Relaxed structures from a DFT study of a neutral Ge atom on Si's site in H-covered Si(001)-2×1, strained by +1.5% in its plane

They can include metastable forms and reference structures, such as a clean host or a free molecule. Learned potentials proposed many of the starting structures, and made any amorphous part.

A slab (GeH48Si223), relaxed in r2SCAN+rVV10 with the first 64 atoms held:
272
Lattice="15.6054 0 0 0 15.6054 0 0 0 32.5" pbc="T T F"
H 1.144 1.951 6
H 2.758 1.951 6
H 5.045 1.951 6
H 6.659 1.951 6
H 8.946 1.951 6
H 10.56 1.951 6
H 12.848 1.951 6
H 14.462 1.951 6
H 1.144 5.852 6
H 2.758 5.852 6
H 5.045 5.852 6
H 6.659 5.852 6
H 8.946 5.852 6
H 10.56 5.852 6
H 12.848 5.852 6
H 14.462 5.852 6
H 1.144 9.753 6
H 2.758 9.753 6
H 5.045 9.753 6
H 6.659 9.753 6
H 8.946 9.753 6
H 10.56 9.753 6
H 12.848 9.753 6
H 14.462 9.753 6
H 1.144 13.655 6
H 2.758 13.655 6
H 5.045 13.655 6
H 6.659 13.655 6
H 8.946 13.655 6
H 10.56 13.655 6
H 12.848 13.655 6
H 14.462 13.655 6
Si 0 1.951 6.955
Si 3.901 1.951 6.955
Si 7.803 1.951 6.955
Si 11.704 1.951 6.955
Si 0 5.852 6.955
Si 3.901 5.852 6.955
Si 7.803 5.852 6.955
Si 11.704 5.852 6.955
Si 0 9.753 6.955
Si 3.901 9.753 6.955
Si 7.803 9.753 6.955
Si 11.704 9.753 6.955
Si 0 13.655 6.955
Si 3.901 13.655 6.955
Si 7.803 13.655 6.955
Si 11.704 13.655 6.955
Si 0 0 8.3
Si 3.901 0 8.3
Si 7.803 0 8.3
Si 11.704 0 8.3
Si 0 3.901 8.3
Si 3.901 3.901 8.3
Si 7.803 3.901 8.3
Si 11.704 3.901 8.3
Si 0 7.803 8.3
Si 3.901 7.803 8.3
Si 7.803 7.803 8.3
Si 11.704 7.803 8.3
Si 0 11.704 8.3
Si 3.901 11.704 8.3
Si 7.803 11.704 8.3
Si 11.704 11.704 8.3
Si 1.951 0 9.639
Si 5.852 0 9.646
Si 9.753 0 9.639
Si 13.655 0 9.646
Si 1.951 3.901 9.639
Si 5.852 3.901 9.646
Si 9.753 3.901 9.639
Si 13.655 3.901 9.646
Si 1.951 7.803 9.639
Si 5.852 7.803 9.646
Si 9.753 7.803 9.639
Si 13.655 7.803 9.646
Si 1.951 11.704 9.639
Si 5.852 11.704 9.646
Si 9.753 11.704 9.639
Si 13.655 11.704 9.646
Si 1.951 1.951 10.98
Si 5.852 1.951 10.992
Si 9.753 1.951 10.98
Si 13.655 1.951 10.992
Si 1.951 5.852 10.98
Si 5.852 5.852 10.992
Si 9.753 5.852 10.98
Si 13.655 5.852 10.992
Si 1.951 9.753 10.98
Si 5.852 9.753 10.992
Si 9.753 9.753 10.98
Si 13.655 9.753 10.992
Si 1.951 13.655 10.978
Si 5.852 13.655 10.992
Si 9.753 13.655 10.98
Si 13.655 13.655 10.992
Si 0.007 1.951 12.329
Si 3.894 1.951 12.329
Si 7.81 1.951 12.329
Si 11.697 1.951 12.329
Si 0.007 5.852 12.329
Si 3.894 5.852 12.329
Si 7.81 5.852 12.329
Si 11.697 5.852 12.329
Si 0.007 9.753 12.329
Si 3.894 9.753 12.329
Si 7.81 9.753 12.329
Si 11.697 9.754 12.329
Si 0.008 13.654 12.328
Si 3.893 13.655 12.328
Si 7.81 13.655 12.329
Si 11.697 13.655 12.329
Si 0.012 -0.001 13.672
Si 3.89 0 13.672
Si 7.813 0 13.673
Si 11.694 0 13.673
Si 0.011 3.901 13.673
Si 3.891 3.902 13.673
Si 7.813 3.901 13.673
Si 11.694 3.902 13.673
Si 0.011 7.802 13.673
Si 3.891 7.803 13.673
Si 7.813 7.803 13.673
Si 11.694 7.803 13.673
Si 0.012 11.704 13.672
Si 3.89 11.705 13.672
Si 7.813 11.704 13.673
Si 11.694 11.705 13.673
Si 1.951 0 15.041
Si 5.851 -0.001 14.992
Si 9.753 0 15.04
Si 13.656 -0.001 14.992
Si 1.951 3.902 15.041
Si 5.852 3.902 14.994
Si 9.753 3.901 15.04
Si 13.655 3.901 14.994
Si 1.951 7.802 15.041
Si 5.852 7.803 14.994
Si 9.753 7.803 15.04
Si 13.655 7.803 14.994
Si 1.951 11.704 15.041
Si 5.851 11.705 14.992
Si 9.753 11.704 15.04
Si 13.656 11.705 14.992
Si 5.85 1.949 16.325
Si 13.657 1.949 16.325
Si 5.853 5.852 16.329
Si 13.654 5.852 16.329
Si 5.85 9.755 16.325
Si 13.657 9.755 16.325
Si 5.851 13.655 16.327
Si 13.655 13.655 16.327
Si 1.951 1.951 16.395
Si 9.753 1.95 16.394
Si 1.951 5.852 16.396
Si 9.753 5.852 16.394
Si 1.951 9.753 16.395
Si 9.753 9.754 16.394
Si 1.951 13.655 16.394
Si 9.753 13.655 16.394
Si 7.764 1.948 17.701
Si 11.743 1.948 17.701
Si 3.938 1.951 17.706
Si 15.569 1.951 17.706
Si 3.938 5.852 17.706
Si 7.768 5.852 17.705
Si 11.739 5.852 17.705
Si 15.569 5.852 17.706
Si 3.938 9.753 17.706
Si 7.764 9.757 17.701
Si 11.743 9.756 17.701
Si 15.569 9.753 17.705
Si 3.937 13.655 17.705
Si 7.766 13.655 17.704
Si 11.74 13.655 17.704
Si 15.57 13.655 17.705
Si 3.951 0 19.049
Si 7.753 0 19.048
Si 11.754 -0.001 19.048
Si 15.556 0 19.049
Si 7.75 3.897 19.044
Si 11.757 3.897 19.044
Si 7.75 7.807 19.044
Si 11.757 7.807 19.044
Si 3.951 11.704 19.049
Si 7.753 11.705 19.048
Si 11.754 11.705 19.048
Si 15.556 11.704 19.049
Si 3.953 3.902 19.051
Si 15.554 3.902 19.051
Si 3.953 7.802 19.051
Si 15.554 7.802 19.051
Si 1.951 0 20.286
Si 1.951 3.901 20.286
Si 9.753 3.873 20.267
Si 1.951 7.803 20.286
Si 9.753 7.831 20.267
Si 1.951 11.704 20.286
Si 9.753 11.708 20.285
Si 9.753 15.601 20.284
Si 5.852 0 20.496
Si 13.655 0 20.496
Si 5.854 3.902 20.499
Si 13.653 3.902 20.499
Si 5.854 7.802 20.499
Si 13.653 7.802 20.499
Si 5.852 11.704 20.496
Si 13.655 11.704 20.495
Si 9.753 1.942 21.589
Si 1.951 1.951 21.589
Si 1.951 5.852 21.588
Ge 9.753 5.852 21.588
Si 1.951 9.753 21.589
Si 9.753 9.762 21.589
Si 1.951 13.655 21.588
Si 9.753 13.655 21.588
Si 13.654 1.95 21.882
Si 5.853 1.95 21.882
Si 5.851 5.852 21.889
Si 13.656 5.852 21.889
Si 5.853 9.754 21.882
Si 13.654 9.754 21.882
Si 5.852 13.655 21.88
Si 13.655 13.655 21.88
Si 0.123 1.95 23.087
Si 3.778 1.95 23.087
Si 7.926 1.95 23.087
Si 11.581 1.95 23.087
Si 0.126 5.852 23.086
Si 3.775 5.852 23.086
Si 7.905 5.852 23.124
Si 11.602 5.852 23.124
Si 0.123 9.754 23.087
Si 3.778 9.754 23.086
Si 7.926 9.753 23.087
Si 11.581 9.753 23.087
Si 0.123 13.655 23.086
Si 3.778 13.655 23.086
Si 7.926 13.654 23.086
Si 11.581 13.654 23.086
Si 0.745 0 24.284
Si 3.157 0 24.284
Si 8.547 -0.001 24.284
Si 10.959 -0.001 24.284
Si 0.745 3.901 24.285
Si 3.157 3.901 24.285
Si 8.546 3.895 24.299
Si 10.961 3.895 24.298
Si 0.745 7.803 24.285
Si 3.156 7.803 24.284
Si 8.546 7.809 24.299
Si 10.961 7.809 24.298
Si 0.745 11.704 24.284
Si 3.157 11.704 24.284
Si 8.547 11.705 24.284
Si 10.959 11.705 24.284
H 0.228 -0.001 25.686
H 3.673 -0.001 25.685
H 11.476 -0.001 25.685
H 0.228 3.901 25.686
H 3.675 3.901 25.686
H 8.036 3.869 25.703
H 11.471 3.87 25.702
H 0.228 7.803 25.686
H 3.674 7.803 25.685
H 8.036 7.834 25.703
H 11.471 7.834 25.702
H 0.228 11.704 25.686
H 3.673 11.705 25.685
H 8.031 11.704 25.686
H 11.476 11.705 25.685
H 8.031 15.604 25.686

A slab (GeH48Si223), relaxed in r2SCAN+rVV10 with the first 64 atoms held:
272
Lattice="15.6054 0 0 0 15.6054 0 0 0 32.5" pbc="T T F"
H 1.144 1.951 6
H 2.758 1.951 6
H 5.045 1.951 6
H 6.659 1.951 6
H 8.946 1.951 6
H 10.56 1.951 6
H 12.848 1.951 6
H 14.462 1.951 6
H 1.144 5.852 6
H 2.758 5.852 6
H 5.045 5.852 6
H 6.659 5.852 6
H 8.946 5.852 6
H 10.56 5.852 6
H 12.848 5.852 6
H 14.462 5.852 6
H 1.144 9.753 6
H 2.758 9.753 6
H 5.045 9.753 6
H 6.659 9.753 6
H 8.946 9.753 6
H 10.56 9.753 6
H 12.848 9.753 6
H 14.462 9.753 6
H 1.144 13.655 6
H 2.758 13.655 6
H 5.045 13.655 6
H 6.659 13.655 6
H 8.946 13.655 6
H 10.56 13.655 6
H 12.848 13.655 6
H 14.462 13.655 6
Si 0 1.951 6.955
Si 3.901 1.951 6.955
Si 7.803 1.951 6.955
Si 11.704 1.951 6.955
Si 0 5.852 6.955
Si 3.901 5.852 6.955
Si 7.803 5.852 6.955
Si 11.704 5.852 6.955
Si 0 9.753 6.955
Si 3.901 9.753 6.955
Si 7.803 9.753 6.955
Si 11.704 9.753 6.955
Si 0 13.655 6.955
Si 3.901 13.655 6.955
Si 7.803 13.655 6.955
Si 11.704 13.655 6.955
Si 0 0 8.3
Si 3.901 0 8.3
Si 7.803 0 8.3
Si 11.704 0 8.3
Si 0 3.901 8.3
Si 3.901 3.901 8.3
Si 7.803 3.901 8.3
Si 11.704 3.901 8.3
Si 0 7.803 8.3
Si 3.901 7.803 8.3
Si 7.803 7.803 8.3
Si 11.704 7.803 8.3
Si 0 11.704 8.3
Si 3.901 11.704 8.3
Si 7.803 11.704 8.3
Si 11.704 11.704 8.3
Si 1.951 0 9.639
Si 5.852 0 9.646
Si 9.753 0 9.639
Si 13.655 0 9.645
Si 1.951 3.901 9.639
Si 5.852 3.901 9.646
Si 9.753 3.901 9.639
Si 13.655 3.901 9.646
Si 1.951 7.803 9.639
Si 5.852 7.803 9.646
Si 9.753 7.803 9.639
Si 13.655 7.803 9.646
Si 1.951 11.704 9.639
Si 5.852 11.704 9.646
Si 9.753 11.704 9.639
Si 13.655 11.704 9.646
Si 13.655 1.95 10.991
Si 1.951 1.951 10.98
Si 5.852 1.951 10.992
Si 9.753 1.95 10.98
Si 1.951 5.852 10.98
Si 5.852 5.852 10.992
Si 9.753 5.852 10.98
Si 13.655 5.852 10.991
Si 1.951 9.753 10.98
Si 5.852 9.753 10.992
Si 9.753 9.753 10.98
Si 13.655 9.753 10.991
Si 1.951 13.655 10.98
Si 5.852 13.655 10.992
Si 9.753 13.655 10.98
Si 13.655 13.655 10.991
Si 0.007 1.95 12.328
Si 11.697 1.95 12.329
Si 3.894 1.951 12.329
Si 7.81 1.95 12.33
Si 0.007 5.852 12.329
Si 3.894 5.852 12.329
Si 7.81 5.852 12.329
Si 11.697 5.852 12.329
Si 0.007 9.753 12.329
Si 3.894 9.754 12.329
Si 7.81 9.753 12.329
Si 11.697 9.754 12.329
Si 0.007 13.655 12.328
Si 3.894 13.655 12.33
Si 7.81 13.655 12.33
Si 11.697 13.656 12.329
Si 0.011 0 13.674
Si 3.891 0 13.674
Si 7.813 0 13.674
Si 11.693 0 13.674
Si 0.01 3.9 13.672
Si 3.891 3.901 13.673
Si 7.813 3.901 13.673
Si 11.695 3.9 13.672
Si 0.01 7.802 13.673
Si 3.891 7.803 13.673
Si 7.813 7.803 13.673
Si 11.694 7.803 13.673
Si 0.009 11.705 13.672
Si 3.891 11.705 13.673
Si 7.813 11.704 13.673
Si 11.694 11.705 13.672
Si 1.951 0 15.041
Si 5.852 0 14.995
Si 9.753 0 15.041
Si 13.655 0 14.994
Si 1.949 3.899 15.038
Si 5.852 3.901 14.994
Si 9.755 3.899 15.038
Si 13.655 3.901 14.994
Si 1.95 7.803 15.04
Si 5.852 7.803 14.994
Si 9.754 7.803 15.04
Si 13.655 7.803 14.994
Si 1.949 11.706 15.038
Si 5.852 11.704 14.994
Si 9.755 11.706 15.038
Si 13.655 11.704 14.994
Si 5.852 1.951 16.329
Si 13.655 1.951 16.328
Si 5.852 5.852 16.328
Si 13.655 5.852 16.328
Si 5.852 9.753 16.328
Si 13.655 9.754 16.328
Si 5.852 13.655 16.329
Si 13.655 13.655 16.328
Si 1.951 1.951 16.395
Si 9.753 1.951 16.395
Si 1.948 5.849 16.39
Si 9.756 5.849 16.39
Si 1.948 9.756 16.39
Si 9.756 9.756 16.39
Si 1.951 13.655 16.395
Si 9.753 13.655 16.395
Si 3.937 1.951 17.706
Si 7.767 1.951 17.706
Si 11.739 1.951 17.705
Si 15.57 1.951 17.705
Si 3.933 5.848 17.7
Si 7.771 5.848 17.7
Si 11.74 5.852 17.705
Si 15.57 5.852 17.705
Si 3.933 9.757 17.7
Si 7.771 9.757 17.7
Si 11.74 9.753 17.705
Si 15.57 9.754 17.705
Si 3.937 13.654 17.706
Si 7.767 13.655 17.706
Si 11.739 13.654 17.705
Si 15.57 13.655 17.705
Si 11.753 0 19.048
Si 15.556 0 19.048
Si 11.754 3.902 19.049
Si 15.556 3.902 19.049
Si 3.925 7.803 19.03
Si 7.78 7.803 19.031
Si 11.757 7.803 19.05
Si 15.553 7.803 19.05
Si 11.753 11.704 19.049
Si 15.556 11.704 19.049
Si 3.951 0 19.051
Si 7.753 0 19.051
Si 3.951 3.902 19.051
Si 7.753 3.902 19.051
Si 3.951 11.704 19.051
Si 7.753 11.704 19.051
Si 1.951 0 20.287
Si 9.753 0 20.287
Si 1.95 3.901 20.287
Si 9.754 3.901 20.288
Si 1.944 7.803 20.289
Si 9.76 7.803 20.289
Si 1.95 11.704 20.287
Si 9.754 11.704 20.288
Si 5.852 0 20.499
Si 13.655 0 20.493
Si 5.852 3.895 20.5
Si 13.655 3.901 20.495
Ge 5.852 7.803 20.502
Si 13.655 7.803 20.496
Si 5.852 11.711 20.5
Si 13.655 11.704 20.495
Si 1.95 1.951 21.59
Si 9.754 1.95 21.59
Si 1.952 5.851 21.592
Si 9.752 5.851 21.592
Si 1.952 9.755 21.592
Si 9.752 9.755 21.592
Si 1.95 13.655 21.59
Si 9.754 13.655 21.591
Si 5.852 1.948 21.885
Si 13.655 1.95 21.878
Si 5.852 5.823 21.907
Si 13.655 5.852 21.881
Si 5.852 9.782 21.907
Si 13.655 9.753 21.881
Si 5.852 13.658 21.885
Si 13.655 13.656 21.878
Si 0.121 1.949 23.086
Si 11.584 1.95 23.086
Si 3.776 1.95 23.09
Si 7.928 1.95 23.09
Si 3.775 5.846 23.098
Si 7.93 5.845 23.098
Si 0.123 5.851 23.087
Si 11.582 5.851 23.087
Si 0.123 9.754 23.087
Si 3.775 9.76 23.098
Si 7.93 9.76 23.098
Si 11.582 9.754 23.087
Si 0.121 13.656 23.085
Si 3.776 13.655 23.09
Si 7.928 13.655 23.09
Si 11.584 13.655 23.086
Si 0.742 0 24.285
Si 3.153 0 24.286
Si 8.551 0 24.287
Si 10.962 0 24.285
Si 0.737 3.899 24.287
Si 3.148 3.896 24.293
Si 8.556 3.896 24.294
Si 10.967 3.899 24.287
Si 0.744 7.803 24.285
Si 3.156 7.803 24.289
Si 8.548 7.803 24.289
Si 10.96 7.803 24.285
Si 0.737 11.706 24.287
Si 3.148 11.709 24.293
Si 8.556 11.709 24.294
Si 10.967 11.706 24.287
H 0.223 0 25.686
H 3.669 0 25.688
H 8.035 -0.001 25.688
H 11.48 0 25.685
H 0.215 3.898 25.686
H 3.663 3.893 25.695
H 8.041 3.892 25.695
H 11.489 3.898 25.686
H 0.227 7.803 25.686
H 3.669 7.803 25.691
H 8.035 7.802 25.692
H 11.478 7.803 25.686
H 0.215 11.707 25.686
H 3.663 11.713 25.695
H 8.041 11.712 25.695
H 11.489 11.707 25.686

A slab (GeH48Si223), relaxed in r2SCAN+rVV10 with the first 64 atoms held:
272
Lattice="15.6054 0 0 0 15.6054 0 0 0 32.5" pbc="T T F"
H 1.144 1.951 6
H 2.758 1.951 6
H 5.045 1.951 6
H 6.659 1.951 6
H 8.946 1.951 6
H 10.56 1.951 6
H 12.848 1.951 6
H 14.462 1.951 6
H 1.144 5.852 6
H 2.758 5.852 6
H 5.045 5.852 6
H 6.659 5.852 6
H 8.946 5.852 6
H 10.56 5.852 6
H 12.848 5.852 6
H 14.462 5.852 6
H 1.144 9.753 6
H 2.758 9.753 6
H 5.045 9.753 6
H 6.659 9.753 6
H 8.946 9.753 6
H 10.56 9.753 6
H 12.848 9.753 6
H 14.462 9.753 6
H 1.144 13.655 6
H 2.758 13.655 6
H 5.045 13.655 6
H 6.659 13.655 6
H 8.946 13.655 6
H 10.56 13.655 6
H 12.848 13.655 6
H 14.462 13.655 6
Si 0 1.951 6.955
Si 3.901 1.951 6.955
Si 7.803 1.951 6.955
Si 11.704 1.951 6.955
Si 0 5.852 6.955
Si 3.901 5.852 6.955
Si 7.803 5.852 6.955
Si 11.704 5.852 6.955
Si 0 9.753 6.955
Si 3.901 9.753 6.955
Si 7.803 9.753 6.955
Si 11.704 9.753 6.955
Si 0 13.655 6.955
Si 3.901 13.655 6.955
Si 7.803 13.655 6.955
Si 11.704 13.655 6.955
Si 0 0 8.3
Si 3.901 0 8.3
Si 7.803 0 8.3
Si 11.704 0 8.3
Si 0 3.901 8.3
Si 3.901 3.901 8.3
Si 7.803 3.901 8.3
Si 11.704 3.901 8.3
Si 0 7.803 8.3
Si 3.901 7.803 8.3
Si 7.803 7.803 8.3
Si 11.704 7.803 8.3
Si 0 11.704 8.3
Si 3.901 11.704 8.3
Si 7.803 11.704 8.3
Si 11.704 11.704 8.3
Si 1.951 0 9.638
Si 5.852 0 9.646
Si 9.753 0 9.639
Si 13.655 0 9.646
Si 1.951 3.901 9.639
Si 5.852 3.901 9.646
Si 9.753 3.901 9.639
Si 13.655 3.901 9.646
Si 1.951 7.803 9.639
Si 5.852 7.803 9.646
Si 9.753 7.803 9.639
Si 13.655 7.803 9.646
Si 1.951 11.704 9.639
Si 5.852 11.704 9.646
Si 9.753 11.704 9.639
Si 13.655 11.704 9.646
Si 1.951 1.95 10.979
Si 5.852 1.951 10.992
Si 9.753 1.951 10.98
Si 13.655 1.95 10.992
Si 1.951 5.852 10.979
Si 5.852 5.852 10.992
Si 9.753 5.852 10.98
Si 13.655 5.852 10.992
Si 1.951 9.753 10.979
Si 5.852 9.753 10.992
Si 9.753 9.753 10.98
Si 13.655 9.753 10.992
Si 1.951 13.655 10.979
Si 5.852 13.655 10.992
Si 9.753 13.655 10.98
Si 13.654 13.655 10.992
Si 0.008 1.95 12.328
Si 3.894 1.95 12.328
Si 7.81 1.95 12.33
Si 11.697 1.951 12.33
Si 0.008 5.852 12.329
Si 3.894 5.852 12.329
Si 7.81 5.852 12.33
Si 11.697 5.852 12.33
Si 0.007 9.753 12.329
Si 3.894 9.754 12.329
Si 7.81 9.753 12.33
Si 11.697 9.754 12.33
Si 0.008 13.655 12.328
Si 3.893 13.656 12.328
Si 7.81 13.655 12.33
Si 11.697 13.655 12.33
Si 0.011 0 13.673
Si 3.891 0 13.673
Si 7.813 0 13.674
Si 11.693 0 13.674
Si 0.012 3.9 13.672
Si 3.89 3.901 13.671
Si 7.814 3.901 13.673
Si 11.693 3.902 13.674
Si 0.011 7.802 13.673
Si 3.89 7.803 13.673
Si 7.813 7.803 13.673
Si 11.694 7.803 13.673
Si 0.012 11.705 13.672
Si 3.889 11.705 13.672
Si 7.813 11.704 13.674
Si 11.693 11.704 13.674
Si 1.951 0 15.041
Si 5.852 0 14.994
Si 9.753 0 15.041
Si 13.655 0 14.994
Si 1.951 3.901 15.04
Si 5.85 3.899 14.991
Si 9.753 3.902 15.042
Si 13.657 3.899 14.991
Si 1.951 7.803 15.041
Si 5.851 7.803 14.993
Si 9.753 7.803 15.04
Si 13.655 7.803 14.993
Si 1.951 11.704 15.04
Si 5.85 11.706 14.991
Si 9.753 11.703 15.042
Si 13.656 11.706 14.991
Si 5.852 1.951 16.328
Si 13.655 1.951 16.328
Si 5.849 5.849 16.324
Si 13.658 5.849 16.324
Si 5.849 9.756 16.324
Si 13.658 9.756 16.324
Si 5.852 13.655 16.328
Si 13.655 13.655 16.328
Si 1.951 1.951 16.395
Si 9.753 1.951 16.395
Si 1.951 5.852 16.394
Si 9.753 5.854 16.396
Si 1.951 9.754 16.394
Si 9.753 9.752 16.395
Si 1.951 13.655 16.395
Si 9.753 13.654 16.395
Si 3.937 1.951 17.705
Si 7.767 1.951 17.705
Si 11.74 1.951 17.705
Si 15.57 1.951 17.705
Si 7.762 5.849 17.701
Si 11.745 5.849 17.701
Si 3.937 5.852 17.705
Si 15.57 5.852 17.705
Si 3.937 9.754 17.705
Si 7.762 9.757 17.701
Si 11.744 9.756 17.701
Si 15.57 9.754 17.705
Si 3.937 13.655 17.705
Si 7.767 13.655 17.705
Si 11.74 13.654 17.705
Si 15.57 13.655 17.705
Si 3.951 0 19.05
Si 7.753 0 19.049
Si 11.754 0 19.049
Si 15.556 0 19.049
Si 3.951 3.901 19.049
Si 15.556 3.901 19.049
Si 3.949 7.803 19.05
Si 7.725 7.803 19.032
Si 11.782 7.803 19.033
Si 15.558 7.803 19.05
Si 3.951 11.704 19.049
Si 15.556 11.704 19.049
Si 7.753 3.902 19.05
Si 11.754 3.902 19.05
Si 7.753 11.704 19.05
Si 11.754 11.704 19.05
Si 1.951 0 20.286
Si 9.753 0 20.287
Si 1.951 3.901 20.286
Si 9.753 3.894 20.288
Si 1.951 7.803 20.286
Ge 9.753 7.803 20.287
Si 1.951 11.704 20.286
Si 9.753 11.711 20.288
Si 5.852 0 20.497
Si 13.655 0 20.496
Si 5.852 3.901 20.497
Si 13.655 3.901 20.497
Si 5.846 7.803 20.499
Si 13.661 7.803 20.498
Si 5.852 11.705 20.497
Si 13.655 11.705 20.497
Si 9.753 1.947 21.59
Si 1.951 1.951 21.589
Si 9.753 5.825 21.612
Si 1.951 5.852 21.589
Si 1.951 9.754 21.589
Si 9.753 9.781 21.612
Si 1.951 13.655 21.589
Si 9.753 13.658 21.591
Si 5.852 1.951 21.882
Si 13.654 1.95 21.882
Si 5.853 5.85 21.883
Si 13.654 5.85 21.883
Si 5.852 9.755 21.883
Si 13.654 9.755 21.883
Si 5.852 13.655 21.882
Si 13.654 13.655 21.882
Si 7.926 1.95 23.088
Si 11.581 1.95 23.088
Si 0.123 1.95 23.087
Si 3.778 1.95 23.087
Si 7.922 5.845 23.098
Si 11.585 5.846 23.098
Si 0.123 5.851 23.087
Si 3.778 5.852 23.087
Si 0.123 9.754 23.087
Si 3.778 9.754 23.087
Si 7.922 9.76 23.098
Si 11.585 9.76 23.098
Si 0.123 13.655 23.087
Si 3.778 13.655 23.087
Si 7.926 13.655 23.088
Si 11.581 13.655 23.088
Si 0.745 0 24.285
Si 3.157 0 24.285
Si 8.547 0 24.286
Si 10.959 0 24.286
Si 0.745 3.901 24.285
Si 3.157 3.901 24.285
Si 8.546 3.896 24.296
Si 10.96 3.896 24.295
Si 0.745 7.803 24.284
Si 3.157 7.803 24.284
Si 8.547 7.803 24.286
Si 10.959 7.803 24.285
Si 0.745 11.704 24.285
Si 3.156 11.704 24.285
Si 8.546 11.71 24.296
Si 10.961 11.71 24.296
H 0.228 0 25.686
H 3.673 0 25.686
H 8.03 -0.001 25.687
H 11.476 0 25.687
H 0.228 3.9 25.686
H 3.674 3.901 25.686
H 8.031 3.883 25.698
H 11.475 3.884 25.697
H 0.228 7.803 25.686
H 3.673 7.803 25.685
H 8.035 7.802 25.689
H 11.472 7.803 25.688
H 0.228 11.704 25.686
H 3.673 11.704 25.686
H 8.031 11.721 25.698
H 11.476 11.721 25.698
